Relaxed surfaces of PrCuGeH (P-3m1)

Miller indices refer to the conventional cell with roughly a = 4.2 Å, c = 8.5 Å. A slab's termination, or an adsorbate's site, needn't be the most stable one. Unless it was free, the lattice is the bulk crystal's, which may come from another functional.

A (01-12) slab (6 Cu, 6 Ge, 6 H and 6 Pr atoms), relaxed in r2SCAN:
24
Lattice="4.1889 0 0 0 11.2327 0 0 0 22.398" pbc="T T F"
H 0 8.059 7.715
Ge 2.094 5.652 8.195
Cu 0 0.258 8.288
Ge 2.094 1.237 8.531
Pr 0 3.442 8.49
Cu 0 6.687 8.593
Pr 2.094 8.96 8.654
H 0 10.057 8.98
Cu 2.094 2.384 10.715
H 2.094 10.16 10.657
Ge 0 7.851 10.835
Pr 0 0 11.199
Pr 2.094 5.616 11.199
Ge 0 3.382 11.563
H 2.094 1.073 11.741
Cu 2.094 8.848 11.683
H 0 1.176 13.418
Pr 2.094 2.272 13.744
Cu 0 4.545 13.805
Pr 0 7.791 13.908
Ge 2.094 9.996 13.867
Cu 0 10.974 14.11
Ge 2.094 5.58 14.203
H 0 3.174 14.683

A (01-12) slab with H added as an adsorbate (12 Cu, 12 Ge, 13 H and 12 Pr atoms), relaxed in r2SCAN with the first 26 atoms held:
49
Lattice="8.3778 0 0 0 11.2327 0 0 0 22.398" pbc="T T F"
H 0 8.059 6.465
H 4.189 8.059 6.465
Ge 2.094 5.652 6.945
Ge 6.283 5.652 6.945
Cu 0 0.258 7.038
Cu 4.189 0.258 7.038
Pr 0 3.442 7.24
Pr 4.189 3.442 7.24
Ge 2.094 1.237 7.281
Ge 6.283 1.237 7.281
Cu 0 6.687 7.343
Cu 4.189 6.687 7.343
Pr 2.094 8.96 7.404
Pr 6.283 8.96 7.404
H 0 10.057 7.73
H 4.189 10.057 7.73
H 2.094 10.16 9.407
H 6.283 10.16 9.407
Cu 2.094 2.384 9.465
Cu 6.283 2.384 9.465
Ge 0 7.851 9.585
Ge 4.189 7.851 9.585
Pr 0 0 9.949
Pr 4.189 0 9.949
Pr 2.094 5.616 9.949
Pr 6.283 5.616 9.949
Ge 0.002 3.386 10.308
Ge 4.187 3.386 10.307
Cu 2.095 8.846 10.433
Cu 6.283 8.861 10.437
H 2.095 1.07 10.494
H 6.283 1.067 10.521
H 0.002 1.182 12.157
H 4.188 1.181 12.157
Pr 2.094 2.267 12.49
Pr 6.284 2.296 12.499
Cu 0.008 4.547 12.569
Cu 4.181 4.546 12.569
Ge 2.094 9.957 12.646
Ge 6.284 10.08 12.619
Pr 4.208 7.801 12.662
Pr 8.359 7.802 12.662
Ge 6.283 5.544 12.935
Ge 2.095 5.598 12.926
Cu 0.031 10.985 12.861
Cu 4.158 10.984 12.862
H 0.008 3.169 13.441
H 4.181 3.167 13.441
H 6.282 8.69 13.563

A (01-12) slab with H added as an adsorbate (12 Cu, 12 Ge, 13 H and 12 Pr atoms), relaxed in r2SCAN with the first 26 atoms held:
49
Lattice="8.3778 0 0 0 11.2327 0 0 0 22.398" pbc="T T F"
H 0 8.059 6.465
H 4.189 8.059 6.465
Ge 2.094 5.652 6.945
Ge 6.283 5.652 6.945
Cu 0 0.258 7.038
Cu 4.189 0.258 7.038
Pr 0 3.442 7.24
Pr 4.189 3.442 7.24
Ge 2.094 1.237 7.281
Ge 6.283 1.237 7.281
Cu 0 6.687 7.343
Cu 4.189 6.687 7.343
Pr 2.094 8.96 7.404
Pr 6.283 8.96 7.404
H 0 10.057 7.73
H 4.189 10.057 7.73
H 2.094 10.16 9.407
H 6.283 10.16 9.407
Cu 2.094 2.384 9.465
Cu 6.283 2.384 9.465
Ge 0 7.851 9.585
Ge 4.189 7.851 9.585
Pr 0 0 9.949
Pr 4.189 0 9.949
Pr 2.094 5.616 9.949
Pr 6.283 5.616 9.949
Ge 4.192 3.396 10.312
Ge 8.375 3.396 10.312
Cu 6.283 8.843 10.423
Cu 2.095 8.853 10.437
H 2.094 1.083 10.489
H 6.284 1.078 10.495
H 4.202 1.195 12.179
H 8.364 1.195 12.178
Pr 2.095 2.269 12.491
Pr 6.283 2.308 12.494
Cu 4.217 4.563 12.574
Cu 8.35 4.563 12.574
Ge 6.284 9.974 12.614
Ge 2.094 10.081 12.557
Pr 0.028 7.81 12.68
Pr 4.162 7.81 12.68
Ge 2.095 5.568 12.909
Cu 4.208 10.994 12.869
Cu 8.358 10.994 12.869
Ge 6.284 5.64 12.969
H 0 3.188 13.444
H 4.189 3.188 13.445
H 2.095 6.906 13.883

A (01-12) slab with H added as an adsorbate (12 Cu, 12 Ge, 13 H and 12 Pr atoms), relaxed in r2SCAN with the first 26 atoms held:
49
Lattice="8.3778 0 0 0 11.2327 0 0 0 22.398" pbc="T T F"
H 0 8.059 6.465
H 4.189 8.059 6.465
Ge 2.094 5.652 6.945
Ge 6.283 5.652 6.945
Cu 0 0.258 7.038
Cu 4.189 0.258 7.038
Pr 0 3.442 7.24
Pr 4.189 3.442 7.24
Ge 2.094 1.237 7.281
Ge 6.283 1.237 7.281
Cu 0 6.687 7.343
Cu 4.189 6.687 7.343
Pr 2.094 8.96 7.404
Pr 6.283 8.96 7.404
H 0 10.057 7.73
H 4.189 10.057 7.73
H 2.094 10.16 9.407
H 6.283 10.16 9.407
Cu 2.094 2.384 9.465
Cu 6.283 2.384 9.465
Ge 0 7.851 9.585
Ge 4.189 7.851 9.585
Pr 0 0 9.949
Pr 4.189 0 9.949
Pr 2.094 5.616 9.949
Pr 6.283 5.616 9.949
Ge 0 3.377 10.307
Ge 4.189 3.376 10.308
Cu 2.094 8.839 10.419
Cu 6.284 8.841 10.42
H 2.092 1.092 10.508
H 6.286 1.091 10.507
H 8.374 1.19 11.89
H 4.189 1.21 12.206
Cu 0 4.621 12.48
Pr 2.012 2.244 12.578
Pr 6.361 2.246 12.573
Cu 4.188 4.534 12.55
Ge 2.049 10.048 12.562
Ge 6.333 10.052 12.562
Pr 0 7.847 12.662
Pr 4.19 7.832 12.669
Cu 4.19 10.975 12.829
Ge 2.102 5.616 12.942
Ge 6.276 5.616 12.943
Cu 0.002 11.206 13.068
H 8.377 3.343 13.417
H 4.188 3.196 13.457
H 0.037 1.228 14.063

A (01-12) slab with S added as an adsorbate (12 Cu, 12 Ge, 12 H, 12 Pr and 1 S atoms), relaxed in r2SCAN with the first 26 atoms held:
49
Lattice="8.3778 0 0 0 11.2327 0 0 0 22.398" pbc="T T F"
H 0 8.059 6.465
H 4.189 8.059 6.465
Ge 2.094 5.652 6.945
Ge 6.283 5.652 6.945
Cu 0 0.258 7.038
Cu 4.189 0.258 7.038
Pr 0 3.442 7.24
Pr 4.189 3.442 7.24
Ge 2.094 1.237 7.281
Ge 6.283 1.237 7.281
Cu 0 6.687 7.343
Cu 4.189 6.687 7.343
Pr 2.094 8.96 7.404
Pr 6.283 8.96 7.404
H 0 10.057 7.73
H 4.189 10.057 7.73
H 2.094 10.16 9.407
H 6.283 10.16 9.407
Cu 2.094 2.384 9.465
Cu 6.283 2.384 9.465
Ge 0 7.851 9.585
Ge 4.189 7.851 9.585
Pr 0 0 9.949
Pr 4.189 0 9.949
Pr 2.094 5.616 9.949
Pr 6.283 5.616 9.949
Ge 0.003 3.377 10.295
Ge 4.185 3.377 10.295
Cu 2.094 8.861 10.443
Cu 6.283 8.855 10.431
H 2.094 1.083 10.5
H 6.283 1.086 10.499
H 0.015 1.213 12.182
H 4.173 1.213 12.181
Pr 2.094 2.308 12.505
Pr 6.283 2.277 12.486
Cu 0.035 4.549 12.504
Cu 4.154 4.549 12.504
Ge 6.283 10.16 12.484
Ge 2.094 10.008 12.636
Pr 4.218 7.826 12.741
Pr 8.349 7.826 12.741
Ge 6.283 5.514 12.938
Ge 2.094 5.612 12.943
Cu 0.018 11.017 12.876
Cu 4.17 11.018 12.876
H 4.198 3.23 13.447
H 8.368 3.23 13.447
S 6.283 7.094 14.548

A (01-12) slab with S added as an adsorbate (12 Cu, 12 Ge, 12 H, 12 Pr and 1 S atoms), relaxed in r2SCAN with the first 26 atoms held:
49
Lattice="8.3778 0 0 0 11.2327 0 0 0 22.398" pbc="T T F"
H 0 8.059 6.465
H 4.189 8.059 6.465
Ge 2.094 5.652 6.945
Ge 6.283 5.652 6.945
Cu 0 0.258 7.038
Cu 4.189 0.258 7.038
Pr 0 3.442 7.24
Pr 4.189 3.442 7.24
Ge 2.094 1.237 7.281
Ge 6.283 1.237 7.281
Cu 0 6.687 7.343
Cu 4.189 6.687 7.343
Pr 2.094 8.96 7.404
Pr 6.283 8.96 7.404
H 0 10.057 7.73
H 4.189 10.057 7.73
H 2.094 10.16 9.407
H 6.283 10.16 9.407
Cu 2.094 2.384 9.465
Cu 6.283 2.384 9.465
Ge 0 7.851 9.585
Ge 4.189 7.851 9.585
Pr 0 0 9.949
Pr 4.189 0 9.949
Pr 2.094 5.616 9.949
Pr 6.283 5.616 9.949
Ge 0.002 3.34 10.353
Ge 4.187 3.34 10.353
Cu 2.094 8.834 10.409
Cu 6.283 8.836 10.403
H 2.094 1.102 10.53
H 6.283 1.116 10.543
Ge 2.094 10.336 12.31
Ge 6.283 10.16 12.444
Cu 4.217 4.673 12.486
Cu 8.35 4.673 12.486
Pr 6.283 2.334 12.625
Pr 2.094 2.361 12.618
Pr 0.047 7.95 12.733
Pr 4.142 7.95 12.733
Ge 2.094 5.594 12.876
Ge 6.283 5.725 12.925
Cu 4.23 11.208 13.009
Cu 8.337 11.208 13.009
H 4.21 3.402 13.433
H 8.357 3.402 13.433
H 0.016 1.417 13.646
H 4.173 1.417 13.646
S 2.094 9.129 14.31

A (01-12) slab (12 Cu, 12 Ge, 12 H and 12 Pr atoms), relaxed in HSE06+D4 with the first 26 atoms held:
48
Lattice="8.3778 0 0 0 11.2327 0 0 0 22.398" pbc="T T F"
H 0 8.059 6.465
H 4.189 8.059 6.465
Ge 2.094 5.652 6.945
Ge 6.283 5.652 6.945
Cu 0 0.258 7.038
Cu 4.189 0.258 7.038
Pr 0 3.442 7.24
Pr 4.189 3.442 7.24
Ge 2.094 1.237 7.281
Ge 6.283 1.237 7.281
Cu 0 6.687 7.343
Cu 4.189 6.687 7.343
Pr 2.094 8.96 7.404
Pr 6.283 8.96 7.404
H 0 10.057 7.73
H 4.189 10.057 7.73
H 2.094 10.16 9.407
H 6.283 10.16 9.407
Cu 2.094 2.384 9.465
Cu 6.283 2.384 9.465
Ge 0 7.851 9.585
Ge 4.189 7.851 9.585
Pr 0 0 9.949
Pr 4.189 0 9.949
Pr 2.094 5.616 9.949
Pr 6.283 5.616 9.949
Ge 0 3.406 10.298
Ge 4.189 3.406 10.298
Cu 2.094 8.832 10.424
Cu 6.283 8.832 10.424
H 2.094 1.047 10.52
H 6.283 1.047 10.52
H 0 1.217 12.119
H 4.189 1.217 12.119
Pr 2.094 2.296 12.455
Pr 6.283 2.296 12.455
Cu 0 4.572 12.55
Cu 4.189 4.572 12.55
Pr 0 7.821 12.644
Pr 4.189 7.821 12.644
Ge 2.094 9.979 12.6
Ge 6.283 9.979 12.6
Ge 2.094 5.629 12.91
Ge 6.283 5.629 12.91
Cu 0 11.003 12.856
Cu 4.189 11.003 12.856
H 0 3.152 13.395
H 4.189 3.152 13.395

A (01-12) slab with H added as an adsorbate (12 Cu, 12 Ge, 13 H and 12 Pr atoms), relaxed in HSE06+D4 with the first 26 atoms held:
49
Lattice="8.3778 0 0 0 11.2327 0 0 0 22.398" pbc="T T F"
H 0 8.059 6.465
H 4.189 8.059 6.465
Ge 2.094 5.652 6.945
Ge 6.283 5.652 6.945
Cu 0 0.258 7.038
Cu 4.189 0.258 7.038
Pr 0 3.442 7.24
Pr 4.189 3.442 7.24
Ge 2.094 1.237 7.281
Ge 6.283 1.237 7.281
Cu 0 6.687 7.343
Cu 4.189 6.687 7.343
Pr 2.094 8.96 7.404
Pr 6.283 8.96 7.404
H 0 10.057 7.73
H 4.189 10.057 7.73
H 2.094 10.16 9.407
H 6.283 10.16 9.407
Cu 2.094 2.384 9.465
Cu 6.283 2.384 9.465
Ge 0 7.851 9.585
Ge 4.189 7.851 9.585
Pr 0 0 9.949
Pr 4.189 0 9.949
Pr 2.094 5.616 9.949
Pr 6.283 5.616 9.949
Ge 0.002 3.407 10.302
Ge 4.187 3.407 10.302
Cu 2.094 8.831 10.435
Cu 6.283 8.846 10.429
H 2.094 1.04 10.537
H 6.283 1.031 10.566
H 0.003 1.221 12.094
H 4.186 1.221 12.094
Pr 2.094 2.283 12.47
Pr 6.283 2.313 12.477
Cu 0.008 4.567 12.568
Cu 4.181 4.567 12.568
Pr 4.213 7.83 12.633
Pr 8.354 7.83 12.633
Ge 2.094 9.974 12.622
Ge 6.283 10.09 12.575
Ge 2.094 5.639 12.873
Ge 6.283 5.573 12.888
Cu 0.027 11.026 12.877
Cu 4.161 11.026 12.877
H 0.006 3.144 13.426
H 4.182 3.144 13.426
H 6.283 8.706 13.534

A (01-12) slab with H added as an adsorbate (12 Cu, 12 Ge, 13 H and 12 Pr atoms), relaxed in HSE06+D4 with the first 26 atoms held:
49
Lattice="8.3778 0 0 0 11.2327 0 0 0 22.398" pbc="T T F"
H 0 8.059 6.465
H 4.189 8.059 6.465
Ge 2.094 5.652 6.945
Ge 6.283 5.652 6.945
Cu 0 0.258 7.038
Cu 4.189 0.258 7.038
Pr 0 3.442 7.24
Pr 4.189 3.442 7.24
Ge 2.094 1.237 7.281
Ge 6.283 1.237 7.281
Cu 0 6.687 7.343
Cu 4.189 6.687 7.343
Pr 2.094 8.96 7.404
Pr 6.283 8.96 7.404
H 0 10.057 7.73
H 4.189 10.057 7.73
H 2.094 10.16 9.407
H 6.283 10.16 9.407
Cu 2.094 2.384 9.465
Cu 6.283 2.384 9.465
Ge 0 7.851 9.585
Ge 4.189 7.851 9.585
Pr 0 0 9.949
Pr 4.189 0 9.949
Pr 2.094 5.616 9.949
Pr 6.283 5.616 9.949
Ge 4.194 3.42 10.288
Ge 8.373 3.42 10.288
Cu 2.094 8.839 10.435
Cu 6.283 8.827 10.417
H 2.094 1.06 10.51
H 6.283 1.053 10.526
H 4.2 1.241 12.115
H 8.367 1.241 12.115
Pr 2.094 2.304 12.455
Pr 6.283 2.336 12.466
Ge 2.094 10.1 12.52
Cu 4.214 4.597 12.554
Cu 8.353 4.597 12.554
Ge 6.283 9.988 12.582
Pr 0.031 7.85 12.667
Pr 4.158 7.85 12.667
Ge 2.094 5.654 12.85
Ge 6.283 5.688 12.927
Cu 4.209 11.039 12.876
Cu 8.358 11.039 12.876
H 0.004 3.176 13.406
H 4.185 3.176 13.406
H 2.095 6.921 13.909

A (01-12) slab with S added as an adsorbate (12 Cu, 12 Ge, 12 H, 12 Pr and 1 S atoms), relaxed in HSE06+D4 with the first 26 atoms held:
49
Lattice="8.3778 0 0 0 11.2327 0 0 0 22.398" pbc="T T F"
H 0 8.059 6.465
H 4.189 8.059 6.465
Ge 2.094 5.652 6.945
Ge 6.283 5.652 6.945
Cu 0 0.258 7.038
Cu 4.189 0.258 7.038
Pr 0 3.442 7.24
Pr 4.189 3.442 7.24
Ge 2.094 1.237 7.281
Ge 6.283 1.237 7.281
Cu 0 6.687 7.343
Cu 4.189 6.687 7.343
Pr 2.094 8.96 7.404
Pr 6.283 8.96 7.404
H 0 10.057 7.73
H 4.189 10.057 7.73
H 2.094 10.16 9.407
H 6.283 10.16 9.407
Cu 2.094 2.384 9.465
Cu 6.283 2.384 9.465
Ge 0 7.851 9.585
Ge 4.189 7.851 9.585
Pr 0 0 9.949
Pr 4.189 0 9.949
Pr 2.094 5.616 9.949
Pr 6.283 5.616 9.949
Ge 0.003 3.395 10.281
Ge 4.186 3.395 10.281
Cu 6.283 8.841 10.431
Cu 2.094 8.853 10.441
H 2.094 1.064 10.543
H 6.283 1.053 10.544
H 0.012 1.239 12.104
H 4.177 1.239 12.104
Pr 2.094 2.334 12.479
Pr 6.283 2.315 12.454
Cu 0.023 4.582 12.489
Cu 4.166 4.582 12.489
Ge 6.283 10.162 12.467
Ge 2.094 10.043 12.602
Pr 4.193 7.855 12.696
Pr 8.374 7.855 12.696
Ge 2.094 5.646 12.896
Ge 6.283 5.616 12.895
Cu 0.011 11.062 12.901
Cu 4.178 11.062 12.901
H 4.208 3.206 13.402
H 8.358 3.206 13.402
S 6.283 7.252 14.46
